Relaxed structures: Sr2OTe

In Sr2OTe, every O atom was replaced by S or Se. Each began in the structure of Sr2OTe, and the atoms and the lattice relaxed within its symmetry.

Sr2OTe (P4/nmm), relaxed in SCAN (VASP):
{"group": "P4/nmm", "origin": 2, "cell": {"a": 4.783, "c": 9.531}, "sites": [["O", "2c", 0.25, 0.25, 0.918], ["Sr", "2a", 0.25, 0.75, 0], ["Sr", "2c", 0.25, 0.25, 0.6699], ["Te", "2c", 0.25, 0.25, 0.3084]]}

Sr2OTe (P4/nmm), relaxed in TM (VASP):
{"group": "P4/nmm", "origin": 2, "cell": {"a": 4.772, "c": 9.444}, "sites": [["O", "2c", 0.25, 0.25, 0.9167], ["Sr", "2a", 0.25, 0.75, 0], ["Sr", "2c", 0.25, 0.25, 0.6668], ["Te", "2c", 0.25, 0.25, 0.3053]]}

Sr2OTe (P4/nmm), relaxed in optB88-vdW (CP2K):
{"group": "P4/nmm", "origin": 2, "cell": {"a": 4.795, "c": 9.53}, "sites": [["O", "2c", 0.25, 0.25, 0.9178], ["Sr", "2a", 0.25, 0.75, 0], ["Sr", "2c", 0.25, 0.25, 0.6688], ["Te", "2c", 0.25, 0.25, 0.3078]]}

Sr2SeTe (P4/nmm), unstable to distortion according to a learned potential, relaxed in SCAN (VASP):
{"group": "P4/nmm", "origin": 2, "cell": {"a": 5.408, "c": 10.869}, "sites": [["Se", "2c", 0.25, 0.25, 0.8957], ["Sr", "2a", 0.25, 0.75, 0], ["Sr", "2c", 0.25, 0.25, 0.6247], ["Te", "2c", 0.25, 0.25, 0.3274]]}

Sr2SeTe (P4/nmm), unstable to distortion according to a learned potential, relaxed in TM (VASP):
{"group": "P4/nmm", "origin": 2, "cell": {"a": 5.374, "c": 10.743}, "sites": [["Se", "2c", 0.25, 0.25, 0.8935], ["Sr", "2a", 0.25, 0.75, 0], ["Sr", "2c", 0.25, 0.25, 0.6219], ["Te", "2c", 0.25, 0.25, 0.3217]]}

Sr2SeTe (P4/nmm), unstable to distortion according to a learned potential, relaxed in optB88-vdW (CP2K):
{"group": "P4/nmm", "origin": 2, "cell": {"a": 5.387, "c": 10.874}, "sites": [["Se", "2c", 0.25, 0.25, 0.8931], ["Sr", "2a", 0.25, 0.75, 0], ["Sr", "2c", 0.25, 0.25, 0.6224], ["Te", "2c", 0.25, 0.25, 0.3246]]}
